Relaxed structures: Sb10Se3

One point defect at a time was put into Sb10Se3: Se vacancy (3-fold site); Sb vacancy (site 2 of 5); Sb vacancy (site 3 of 5). The perfect cell has 52 atoms. Its lattice was held, and the atoms relaxed.

A neutral Se vacancy (3-fold site) in Sb10Se3 (R-3m), 52-atom cell, relaxed in r2SCAN+D3(BJ):
{"group": "R3m", "cell": {"a": 8.452, "c": 73.923}, "sites": [["Sb", "3a", 0, 0, 0.0371], ["Sb", "3a", 0, 0, 0.1888], ["Sb", "3a", 0, 0, 0.2638], ["Sb", "3a", 0, 0, 0.3497], ["Sb", "3a", 0, 0, 0.424], ["Sb", "3a", 0, 0, 0.5767], ["Sb", "3a", 0, 0, 0.6508], ["Sb", "3a", 0, 0, 0.7376], ["Sb", "3a", 0, 0, 0.8079], ["Sb", "3a", 0, 0, 0.9633], ["Sb", "9b", 0.0002, 0.5001, 0.0372], ["Sb", "9b", 0.0003, 0.5001, 0.6509], ["Sb", "9b", 0.0003, 0.5002, 0.3497], ["Sb", "9b", 0.0007, 0.5004, 0.9633], ["Sb", "9b", 0.0008, 0.5004, 0.5762], ["Sb", "9b", 0.0086, 0.5043, 0.1901], ["Sb", "9b", 0.0239, 0.5119, 0.809], ["Sb", "9b", 0.1667, 0.3334, 0.0697], ["Sb", "9b", 0.1672, 0.3343, 0.5974], ["Sb", "9b", 0.1697, 0.3393, 0.7577], ["Se", "3a", 0, 0, 0.4987], ["Se", "3a", 0, 0, 0.876], ["Se", "9b", 0.1681, 0.3361, 0.4573], ["Se", "9b", 0.1731, 0.3462, 0.2094], ["Se", "9b", 0.1754, 0.3508, 0.833]]}

A neutral Se vacancy (3-fold site) in Sb10Se3 (R-3m), 52-atom cell, relaxed in rVV10:
{"group": "R3m", "cell": {"a": 8.643, "c": 75.233}, "sites": [["Sb", "3a", 0, 0, 0.0371], ["Sb", "3a", 0, 0, 0.1914], ["Sb", "3a", 0, 0, 0.2613], ["Sb", "3a", 0, 0, 0.3497], ["Sb", "3a", 0, 0, 0.4249], ["Sb", "3a", 0, 0, 0.5748], ["Sb", "3a", 0, 0, 0.6498], ["Sb", "3a", 0, 0, 0.7377], ["Sb", "3a", 0, 0, 0.8105], ["Sb", "3a", 0, 0, 0.9623], ["Sb", "9b", 0.0003, 0.5001, 0.7374], ["Sb", "9b", 0.0049, 0.5025, 0.5744], ["Sb", "9b", 0.1668, 0.3335, 0.5957], ["Sb", "9b", 0.1668, 0.3336, 0.683], ["Sb", "9b", 0.1668, 0.3336, 0.983], ["Sb", "9b", 0.1668, 0.3336, 0.2956], ["Sb", "9b", 0.1669, 0.3338, 0.3705], ["Sb", "9b", 0.1671, 0.3342, 0.7585], ["Sb", "9b", 0.1687, 0.3375, 0.1432], ["Sb", "9b", 0.1743, 0.3486, 0.5245], ["Se", "3a", 0, 0, 0.1237], ["Se", "3a", 0, 0, 0.5018], ["Se", "9b", 0.0055, 0.5028, 0.1236], ["Se", "9b", 0.008, 0.504, 0.5003], ["Se", "9b", 0.1671, 0.3343, 0.2098]]}

A neutral Sb vacancy (site 2 of 5) in Sb10Se3 (R-3m), 52-atom cell, relaxed in r2SCAN+D3(BJ):
{"group": "R3m", "cell": {"a": 8.452, "c": 73.923}, "sites": [["Sb", "3a", 0, 0, 0.0367], ["Sb", "3a", 0, 0, 0.1894], ["Sb", "3a", 0, 0, 0.2645], ["Sb", "3a", 0, 0, 0.4233], ["Sb", "3a", 0, 0, 0.577], ["Sb", "3a", 0, 0, 0.6511], ["Sb", "3a", 0, 0, 0.7298], ["Sb", "3a", 0, 0, 0.8085], ["Sb", "3a", 0, 0, 0.965], ["Sb", "9b", 0.0003, 0.5002, 0.7357], ["Sb", "9b", 0.0005, 0.5003, 0.5769], ["Sb", "9b", 0.0018, 0.5009, 0.9638], ["Sb", "9b", 0.0046, 0.5023, 0.8095], ["Sb", "9b", 0.0047, 0.5023, 0.191], ["Sb", "9b", 0.0068, 0.5034, 0.3503], ["Sb", "9b", 0.0149, 0.5075, 0.4216], ["Sb", "9b", 0.0246, 0.5123, 0.036], ["Sb", "9b", 0.1667, 0.3335, 0.5979], ["Sb", "9b", 0.1687, 0.3374, 0.9854], ["Se", "3a", 0, 0, 0.1225], ["Se", "3a", 0, 0, 0.5], ["Se", "3a", 0, 0, 0.877], ["Se", "9b", 0.1699, 0.3397, 0.4565], ["Se", "9b", 0.1703, 0.3407, 0.2104], ["Se", "9b", 0.1724, 0.3447, 0.8334]]}

A neutral Sb vacancy (site 2 of 5) in Sb10Se3 (R-3m), 52-atom cell, relaxed in rVV10:
{"group": "R3m", "cell": {"a": 8.643, "c": 75.233}, "sites": [["Sb", "3a", 0, 0, 0.0356], ["Sb", "3a", 0, 0, 0.1909], ["Sb", "3a", 0, 0, 0.2675], ["Sb", "3a", 0, 0, 0.3492], ["Sb", "3a", 0, 0, 0.4243], ["Sb", "3a", 0, 0, 0.5754], ["Sb", "3a", 0, 0, 0.7367], ["Sb", "3a", 0, 0, 0.8096], ["Sb", "3a", 0, 0, 0.9628], ["Sb", "9b", 0.0001, 0.5, 0.7367], ["Sb", "9b", 0.0006, 0.5003, 0.2632], ["Sb", "9b", 0.0037, 0.5019, 0.3484], ["Sb", "9b", 0.1668, 0.3335, 0.7577], ["Sb", "9b", 0.1672, 0.3344, 0.1427], ["Sb", "9b", 0.1674, 0.3349, 0.3698], ["Sb", "9b", 0.1675, 0.335, 0.5242], ["Sb", "9b", 0.17, 0.3399, 0.9824], ["Sb", "9b", 0.1719, 0.3438, 0.9101], ["Sb", "9b", 0.1811, 0.3622, 0.297], ["Se", "3a", 0, 0, 0.123], ["Se", "3a", 0, 0, 0.5001], ["Se", "3a", 0, 0, 0.8777], ["Se", "9b", 0.0014, 0.5007, 0.1229], ["Se", "9b", 0.0022, 0.5011, 0.8772], ["Se", "9b", 0.0029, 0.5015, 0.5]]}

A neutral Sb vacancy (site 3 of 5) in Sb10Se3 (R-3m), 52-atom cell, relaxed in r2SCAN+D3(BJ):
51
Lattice="-8.4518 0 0 4.2259 7.3194 0 -4.2259 2.4398 -24.641" pbc="T T T"
Sb -8.431 7.419 -22.995
Sb -4.246 7.419 -22.995
Sb -10.564 3.669 -22.87
Sb -6.338 3.681 -22.796
Se -6.338 8.639 -21.468
Se -2.113 8.631 -21.474
Se -8.432 4.825 -21.44
Se -4.245 4.825 -21.44
Sb -6.338 6.103 -18.955
Sb -2.113 6.095 -18.955
Sb -8.449 2.44 -18.948
Sb -4.228 2.44 -18.948
Sb -6.338 3.664 -17.402
Sb -2.113 3.657 -17.402
Sb -4.223 7.317 -17.406
Sb -0.002 7.317 -17.406
Sb -8.45 4.871 -15.002
Sb -4.227 4.871 -15.002
Sb -6.338 8.531 -14.996
Sb -2.113 8.531 -14.996
Sb -8.452 2.434 -13.452
Sb -4.225 2.434 -13.452
Sb -6.338 6.091 -13.451
Sb -2.113 6.088 -13.453
Sb -2.113 3.656 -11.085
Sb -4.221 7.291 -11.097
Sb -0.004 7.291 -11.097
Sb -6.338 3.655 -11.014
Sb -2.113 1.198 -9.563
Sb -6.338 1.175 -9.529
Sb -4.2 4.884 -9.492
Sb -0.025 4.884 -9.492
Sb -8.456 2.339 -7.15
Sb -4.221 2.339 -7.15
Sb -6.338 6.142 -7.12
Sb -3.967 7.164 -5.781
Sb -0.258 7.164 -5.781
Sb -6.338 3.642 -5.696
Sb -2.113 3.554 -5.566
Se -2.113 1.555 -3.636
Se -6.338 1.315 -3.281
Se -4.288 4.87 -3.264
Se 0.063 4.87 -3.264
Sb -4.219 2.509 -1.967
Sb -0.006 2.509 -1.967
Sb 2.113 6.031 -1.853
Sb -2.113 6.137 -1.67
Se 2.113 3.841 -0.13
Se -2.113 3.805 -0.042
Se -4.173 7.24 -0.023
Se -0.053 7.24 -0.023

A neutral Sb vacancy (site 3 of 5) in Sb10Se3 (R-3m), 52-atom cell, relaxed in rVV10:
51
Lattice="-8.6426 0 0 4.3213 7.4847 0 -4.3213 2.4949 -25.0777" pbc="T T T"
Sb -10.803 3.752 -23.306
Sb -6.482 3.77 -23.251
Sb -8.641 7.531 -23.344
Sb -4.322 7.531 -23.344
Se -8.632 4.98 -21.818
Se -4.332 4.98 -21.818
Se -6.482 8.778 -21.825
Se -2.16 8.765 -21.82
Sb -8.642 2.51 -19.409
Sb -4.322 2.51 -19.409
Sb -2.16 6.246 -19.408
Sb -6.482 6.253 -19.413
Sb -6.482 3.758 -17.833
Sb -2.16 3.751 -17.831
Sb -4.321 7.498 -17.838
Sb 0 7.498 -17.838
Sb -8.641 4.997 -15.318
Sb -4.322 4.997 -15.318
Sb -6.482 8.741 -15.314
Sb -2.16 8.743 -15.314
Sb -8.643 2.506 -13.745
Sb -4.321 2.506 -13.745
Sb -6.482 6.244 -13.745
Sb -2.16 6.244 -13.748
Sb -4.317 7.472 -11.256
Sb -0.004 7.472 -11.256
Sb -6.482 3.752 -11.178
Sb -2.16 3.755 -11.245
Sb -6.482 1.214 -9.662
Sb -2.16 1.244 -9.702
Sb -4.296 5.009 -9.628
Sb -0.025 5.009 -9.628
Sb -8.649 2.421 -7.193
Sb -4.314 2.421 -7.193
Sb -6.482 6.275 -7.17
Sb -4.08 7.348 -5.773
Sb -0.24 7.348 -5.773
Sb -6.482 3.734 -5.692
Sb -2.16 3.648 -5.596
Se -2.16 1.428 -3.569
Se -6.482 1.271 -3.314
Se -4.357 4.989 -3.304
Se 0.036 4.989 -3.304
Sb -4.302 2.524 -1.915
Sb -0.019 2.524 -1.915
Sb 2.161 6.207 -1.878
Sb -2.16 6.272 -1.757
Se 2.161 3.834 -0.069
Se -2.16 3.781 -0.026
Se -4.295 7.454 -0.026
Se -0.026 7.454 -0.026
